Relaxed structures from a DFT study of these cases:
- HfCl4 adsorbed on a full inhibitor layer of hexanethiol (bound by HexSH → C6H13S* + ½ H2; 6.1 per nm²) on bare W(110)
- the reaction HfCl4 → HfCl3* + Cl* at a full inhibitor layer of hexanethiol (bound by HexSH → C6H13S* + ½ H2; 6.1 per nm²) on bare W(110)
- the reaction [C6H13S]* + HfCl4 → Cl* + [C6H13S]HfCl3 at a full inhibitor layer of hexanethiol (bound by HexSH → C6H13S* + ½ H2; 6.1 per nm²) on bare W(110)
- HfCl4 adsorbed on a full inhibitor layer of hexanethiol (bound by HexSH → C6H13S* + ½ H2; 6.1 per nm²), less one molecule per cell, on bare W(110)
- the reaction HfCl4 → HfCl3* + Cl* at a full inhibitor layer of hexanethiol (bound by HexSH → C6H13S* + ½ H2; 6.1 per nm²), less one molecule per cell, on bare W(110)
- the reaction [C6H13S]* + HfCl4 → Cl* + [C6H13S]HfCl3 at a full inhibitor layer of hexanethiol (bound by HexSH → C6H13S* + ½ H2; 6.1 per nm²), less one molecule per cell, on bare W(110)

They can include metastable forms and reference structures, such as a clean host or a free molecule. Learned potentials proposed many of the starting structures, and made any amorphous part.

A slab (C48Cl4H104HfS8W84), relaxed in r2SCAN+rVV10 with the first 42 atoms held:
249
Lattice="12.9382 0 0 -5.9863 11.47 0 0 0 35" pbc="T T F"
W 3.862 0.273 6
W 11.586 0.819 6
W 6.373 1.365 6
W 1.159 1.912 6
W 8.883 2.458 6
W 3.669 3.004 6
W -1.545 3.55 6
W 6.179 4.096 6
W 0.965 4.643 6
W 8.69 5.189 6
W 3.476 5.735 6
W -1.738 6.281 6
W 5.986 6.827 6
W 0.772 7.374 6
W 8.497 7.92 6
W 3.283 8.466 6
W -1.931 9.012 6
W 5.793 9.558 6
W 0.579 10.104 6
W -4.635 10.651 6
W 3.09 11.197 6
W 0 0 8.235
W 7.724 0.546 8.235
W 2.51 1.092 8.235
W 10.235 1.639 8.235
W 5.021 2.185 8.235
W -0.193 2.731 8.235
W 7.531 3.277 8.235
W 2.317 3.823 8.235
W 10.042 4.37 8.235
W 4.828 4.916 8.235
W -0.386 5.462 8.235
W 7.338 6.008 8.235
W 2.124 6.554 8.235
W -3.09 7.101 8.235
W 4.635 7.647 8.235
W -0.579 8.193 8.235
W 7.145 8.739 8.235
W 1.931 9.285 8.235
W -3.283 9.832 8.235
W 4.441 10.378 8.235
W -0.772 10.924 8.235
W 3.689 2.971 10.441
W 0.959 4.638 10.446
W -1.762 6.296 10.441
W 5.986 6.809 10.448
W 0.592 10.09 10.434
W 3.847 0.259 10.485
W 11.602 0.857 10.458
W 6.38 1.359 10.458
W 1.166 1.924 10.486
W 8.882 2.465 10.472
W -1.543 3.536 10.502
W 6.177 4.093 10.468
W 8.703 5.193 10.456
W 3.48 5.738 10.484
W 0.785 7.387 10.485
W 8.498 7.941 10.476
W 3.29 8.461 10.487
W -1.946 9.005 10.468
W 5.787 9.547 10.469
W -4.633 10.667 10.505
W 3.092 11.202 10.489
W 0.007 0.032 12.617
W 7.717 0.527 12.637
W 7.556 3.302 12.601
W 2.37 3.811 12.601
W 4.802 4.89 12.635
W -0.4 5.494 12.574
W 7.33 6.025 12.633
W -0.574 8.18 12.64
W 7.118 8.676 12.599
W 4.494 10.452 12.58
W -0.725 10.924 12.551
W 5.03 2.157 12.707
W 10.02 4.412 12.696
W 2.102 6.504 12.652
W -3.066 7.067 12.688
W 4.6 7.635 12.744
W 2.543 1.122 12.751
W 10.275 1.685 12.805
W -0.17 2.776 12.776
W 1.895 9.293 12.807
W -3.211 9.766 12.875
S 0.971 4.632 14.342
S 3.729 9.154 14.431
S -5.258 10.086 14.396
S 8.451 1.925 14.462
S 5.784 6.184 14.506
S 11.779 1.657 14.748
S -2.562 5.789 14.745
S 0.295 9.294 14.688
Hf -1.527 11.454 15.096
Cl 5.313 2.298 15.199
Cl 2.324 1.204 15.287
H 8.137 6.178 15.429
Cl -2.632 9.219 15.362
H 1.072 7.215 15.559
H 7.609 0.225 15.968
H 3.062 3.908 16.025
H 4.865 4.557 16.036
H 6.623 4.578 16.026
C 8.976 5.731 15.957
H -0.63 7.465 15.96
C 0.359 7.928 15.98
C 8.321 1.04 16.113
H -1.321 3.699 16.12
H 8.748 4.678 16.139
C 5.732 5.199 16.107
H 9.321 0.613 16.216
C 11.293 2.669 16.249
C 1.043 4.475 16.201
H 4.906 8.116 16.155
H 7.576 8.533 16.181
C 3.925 8.585 16.181
C 7.31 9.593 16.16
H 6.226 9.695 16.189
H 10.207 2.675 16.277
H 3.18 7.794 16.28
H 0.651 3.482 16.394
H 0.369 5.234 16.603
H 2.853 5.578 16.553
C 2.468 4.558 16.677
H -3.096 7.378 17.058
H 4.567 10.404 17.139
H 6.887 2.185 17.229
H -3.88 10.326 17.186
H -5.246 11.417 17.232
H 0.039 1.845 17.289
C 7.943 1.916 17.29
H 8.513 2.852 17.277
C 9.262 6.473 17.255
H 6.336 6.901 17.3
H 0.904 9.519 17.317
C 3.832 9.606 17.294
H 2.852 10.081 17.307
C -4.963 10.366 17.284
C 5.707 6.008 17.382
C 0.752 8.437 17.359
H 11.504 0.942 17.496
C 11.899 1.965 17.452
Cl -1.025 11.416 17.532
H 4.691 6.365 17.57
H 8.301 6.822 17.648
H 1.712 7.997 17.642
C 2.622 4.088 18.122
H -1.943 5.529 18.135
H 2.177 3.089 18.215
H 3.687 3.955 18.334
C 9.928 5.656 18.349
H -1.196 8.618 18.258
H 9.501 4.646 18.362
H 7.234 4.962 18.493
C -0.225 8.168 18.492
H 7.63 0.255 18.61
C 8.206 1.187 18.601
H 5.664 4.206 18.575
C 6.164 5.181 18.583
H -0.383 7.088 18.612
H 5.112 8.491 18.615
H 7.567 8.692 18.596
C 4.102 8.909 18.629
C 7.583 9.789 18.646
H 9.265 0.904 18.653
H 3.429 8.049 18.73
C -1.249 2.638 18.803
H -0.871 3.666 18.766
H 6.564 10.099 18.903
H 10.619 2.715 19.025
H 0.938 5.108 19.031
H 2.43 6.028 19.041
C 2.023 5.015 19.172
H -3.401 9.817 19.544
H 0.459 9.839 19.639
H 0.535 1.855 19.705
C -3.211 6.293 19.718
H -2.788 7.305 19.721
C 7.842 2.009 19.829
H 6.766 2.217 19.82
H 8.343 2.985 19.78
C 0.325 8.759 19.784
C -4.404 10.202 19.765
H 4.6 10.667 19.776
H -4.304 11.294 19.784
H 12.069 0.834 19.922
C -0.541 1.882 19.922
C 5.879 5.893 19.898
H 4.811 6.143 19.948
H 8.65 6.419 19.888
H 6.406 6.857 19.912
C 3.941 9.793 19.856
H 2.922 10.187 19.897
H 1.326 8.344 19.971
C 2.307 4.537 20.591
H 1.894 3.53 20.716
H 3.391 4.434 20.722
H -1.534 5.422 20.728
H 9.956 4.45 20.787
H -1.541 8.925 20.811
C -2.621 5.482 20.859
C -0.542 8.522 21.006
H 9.291 1.05 21.085
C 8.227 1.308 21.125
H 5.74 4.126 21.105
H 7.331 4.844 21.081
C 6.265 5.088 21.128
H 5.262 8.623 21.079
H 7.95 8.613 21.089
C 4.252 9.04 21.143
C -4.875 9.705 21.126
H 7.692 0.353 21.182
H -0.668 7.445 21.152
H 3.578 8.179 21.222
C -0.761 2.478 21.306
H -0.48 3.536 21.29
H 7.059 10.104 21.317
H 11.107 2.456 21.545
H 0.662 5.559 21.572
H 2.169 6.466 21.572
C 1.747 5.461 21.662
H 1.1 1.827 22.201
C -2.953 6.042 22.235
H -2.968 9.624 22.158
H 0.115 10.232 22.165
H -2.616 7.076 22.334
C 0.029 9.147 22.27
C -3.951 10.083 22.275
H 4.793 10.769 22.336
H -3.804 11.164 22.32
H -0.232 0.702 22.439
C 0.026 1.763 22.393
C 7.95 2.125 22.379
H 8.496 3.073 22.361
C 5.952 5.816 22.428
H 8.906 6.033 22.408
C 4.131 9.9 22.393
H 6.887 2.361 22.471
H 4.883 6.029 22.508
H 6.48 6.772 22.479
H 1.028 8.754 22.481
H 3.113 10.275 22.518
H 1.965 5.095 22.667
H -2.484 5.458 23.031
H -0.598 8.947 23.142
H -4.356 9.759 23.236
H 8.252 1.585 23.279
H 6.244 5.226 23.299
H 4.396 9.338 23.291
H -0.163 2.195 23.378

A slab (C42ClH91S7W84), relaxed in r2SCAN+rVV10 with the first 42 atoms held:
225
Lattice="12.9382 0 0 -5.9863 11.47 0 0 0 35" pbc="T T F"
W 3.862 0.273 6
W 11.586 0.819 6
W 6.373 1.365 6
W 1.159 1.912 6
W 8.883 2.458 6
W 3.669 3.004 6
W -1.545 3.55 6
W 6.179 4.096 6
W 0.965 4.643 6
W 8.69 5.189 6
W 3.476 5.735 6
W -1.738 6.281 6
W 5.986 6.827 6
W 0.772 7.374 6
W 8.497 7.92 6
W 3.283 8.466 6
W -1.931 9.012 6
W 5.793 9.558 6
W 0.579 10.104 6
W -4.635 10.651 6
W 3.09 11.197 6
W 0 0 8.235
W 7.724 0.546 8.235
W 2.51 1.092 8.235
W 10.235 1.639 8.235
W 5.021 2.185 8.235
W -0.193 2.731 8.235
W 7.531 3.277 8.235
W 2.317 3.823 8.235
W 10.042 4.37 8.235
W 4.828 4.916 8.235
W -0.386 5.462 8.235
W 7.338 6.008 8.235
W 2.124 6.554 8.235
W -3.09 7.101 8.235
W 4.635 7.647 8.235
W -0.579 8.193 8.235
W 7.145 8.739 8.235
W 1.931 9.285 8.235
W -3.283 9.832 8.235
W 4.441 10.378 8.235
W -0.772 10.924 8.235
W 3.684 2.988 10.443
W -1.764 6.286 10.431
W 3.861 0.245 10.489
W 11.588 0.853 10.464
W 6.373 1.364 10.46
W 1.171 1.916 10.487
W 8.88 2.467 10.48
W -1.543 3.53 10.501
W 6.181 4.108 10.46
W 0.961 4.637 10.462
W 8.698 5.19 10.463
W 3.477 5.736 10.488
W 5.983 6.822 10.465
W 0.78 7.362 10.461
W 8.49 7.941 10.465
W 3.279 8.465 10.487
W -1.922 9 10.463
W 5.783 9.553 10.482
W 0.576 10.101 10.474
W -4.639 10.648 10.476
W 3.095 11.22 10.48
W 0.042 0.005 12.627
W 7.711 0.526 12.633
W 2.553 1.129 12.627
W 5.012 2.167 12.599
W 7.53 3.294 12.637
W 4.796 4.874 12.647
W -0.415 5.475 12.58
W -0.581 8.184 12.613
W 7.139 8.687 12.634
W 1.92 9.268 12.649
W 4.482 10.415 12.625
W 2.356 3.792 12.668
W 10.022 4.403 12.689
W 7.318 6.021 12.651
W 2.09 6.529 12.658
W -3.109 7.056 12.655
W -3.243 9.794 12.744
W -0.723 10.993 12.678
W 10.278 1.642 12.807
W -0.175 2.739 12.773
W 4.591 7.633 12.755
S 1.05 4.957 14.379
S -4.989 10.139 14.384
S 8.39 1.953 14.489
S 5.758 6.09 14.525
S 3.709 9.132 14.498
Cl -1.41 9.553 14.604
S -2.546 5.862 14.711
S 11.807 1.648 14.757
H 8.128 5.991 15.483
H 6.827 0.663 15.792
H 5.663 8.836 15.781
H -1.443 3.823 15.853
H 6.581 4.367 15.947
C 7.8 1.089 16.049
H 4.81 4.403 16.035
C 9.068 5.835 16.009
H 0.72 6.647 15.998
C 5.711 5.015 16.076
C 0.986 5.596 16.134
C 4.623 8.94 16.103
H -2.862 11.149 16.103
H 8.514 0.274 16.175
H 1.896 0.932 16.177
C -1.455 2.788 16.201
C -4.875 10.404 16.201
H 3.073 5.944 16.338
H 10.471 2.551 16.544
H 9.067 4.838 16.461
H -3.249 7.818 16.54
H 4.287 7.973 16.478
H 7.066 10.737 16.494
H 0.15 5.077 16.604
H -4.673 9.422 16.635
C -3.813 11.418 16.571
H 2.571 4.327 16.805
H 4.829 10.974 16.772
H 0.571 2.775 16.915
C 2.29 5.386 16.864
H 8.289 2.966 16.991
C 9.327 6.915 17.048
H 6.431 6.77 17.068
C 7.764 2.038 17.246
C 4.461 10.013 17.153
C -0.426 2.494 17.278
C 5.806 5.902 17.304
H -0.386 1.41 17.444
H 3.404 10.15 17.403
H 6.731 2.332 17.457
H 4.82 6.309 17.544
H 8.377 7.186 17.525
H -1.644 6.328 17.701
H 2.529 7.909 17.863
H 4.407 0.593 18.069
C -2.633 6.509 18.14
H 6.267 9.339 18.12
C -3.642 11.458 18.085
H 9.427 1.122 18.248
H 3.279 1.928 18.226
H 0.864 7.498 18.2
H 7.389 4.868 18.319
C 2.22 5.824 18.328
C 5.235 9.584 18.402
H -3.447 10.44 18.446
C 8.41 1.451 18.496
H -0.734 4.273 18.469
C 6.378 5.227 18.542
C 1.894 7.301 18.52
H 1.403 0.299 18.556
C 3.47 0.898 18.555
C -0.703 3.185 18.61
H 9.979 5.55 18.567
H 7.868 0.549 18.805
H 5.789 4.339 18.802
H 3.178 5.596 18.813
H 4.804 8.646 18.775
H 1.468 5.223 18.852
H -2.107 8.471 18.864
H 11.237 2.903 18.967
H 11.62 0.094 19.159
H 1.338 3.047 19.284
H 9.008 3.336 19.338
C -2.529 7.536 19.258
H 6.907 7.123 19.406
H 2.202 9.88 19.502
C 5.257 10.601 19.531
H -3.539 7.785 19.614
C 8.473 2.433 19.66
C 0.332 2.844 19.675
C 6.43 6.187 19.726
H 0.306 1.765 19.875
H 7.463 2.765 19.92
H 0.57 9.337 19.874
H 4.235 10.79 19.876
H 5.408 6.46 20.023
C 2.065 7.771 19.959
C 3.642 0.861 20.068
H 5.739 1.383 20.136
H -0.671 6.855 20.083
C 1.622 9.215 20.146
H 4.655 2.77 20.248
H 3.116 7.663 20.255
C -1.691 7.053 20.433
H 7.152 10.037 20.376
H -2.182 11.293 20.382
H 2.707 1.177 20.543
H 10.186 1.583 20.631
C 4.792 1.729 20.557
H 8.193 5.354 20.614
H 1.496 7.115 20.628
C 6.11 10.14 20.707
H 0.124 4.679 20.767
H -2.084 6.089 20.777
C 9.158 1.857 20.892
C 7.181 5.636 20.929
C 0.134 3.604 20.979
H 5.789 9.135 21.004
H 8.662 0.92 21.176
H 1.745 9.555 21.177
H 6.702 4.709 21.264
H -1.282 9.01 21.279
H -0.856 3.37 21.387
H 12.327 0.617 21.641
H 4.884 1.713 21.645
H 2.201 3.547 21.629
C -1.66 8.035 21.595
H 9.649 3.758 21.815
H 7.753 7.549 21.77
C 6.035 11.073 21.908
C 1.208 3.3 22.015
H -2.664 8.189 21.999
C 9.172 2.81 22.079
C 7.263 6.623 22.084
H 1.213 2.239 22.279
H 5.013 11.131 22.292
H 8.156 3.036 22.414
H 6.267 6.886 22.449
H -1.025 7.681 22.409
H 6.68 10.735 22.721
H 9.718 2.387 22.924
H 1.056 3.87 22.933
H 7.83 6.213 22.923

A molecule (C6Cl3H13HfS), relaxed in r2SCAN+rVV10:
24
C6Cl3H13HfS
C -1.162 -2.831 1.608
C -1.683 -1.93 0.498
C -0.658 -0.894 0.052
C -1.181 0.022 -1.049
C -0.136 0.982 -1.617
C 0.338 2.001 -0.593
S 1.569 3.18 -1.304
H -0.894 -2.248 2.492
H -0.268 -3.37 1.287
H -1.907 -3.569 1.909
H -2.591 -1.417 0.832
H -1.976 -2.537 -0.366
H -0.353 -0.307 0.927
H 0.247 -1.403 -0.299
H -2.041 0.592 -0.677
H -1.559 -0.594 -1.871
H -0.546 1.522 -2.473
H 0.728 0.419 -1.982
H -0.481 2.605 -0.2
H 0.751 1.473 0.286
Hf 3.08 2.278 0.273
Cl 2.332 2.702 2.43
Cl 3.293 -0.008 -0.076
Cl 5.097 3.331 -0.086
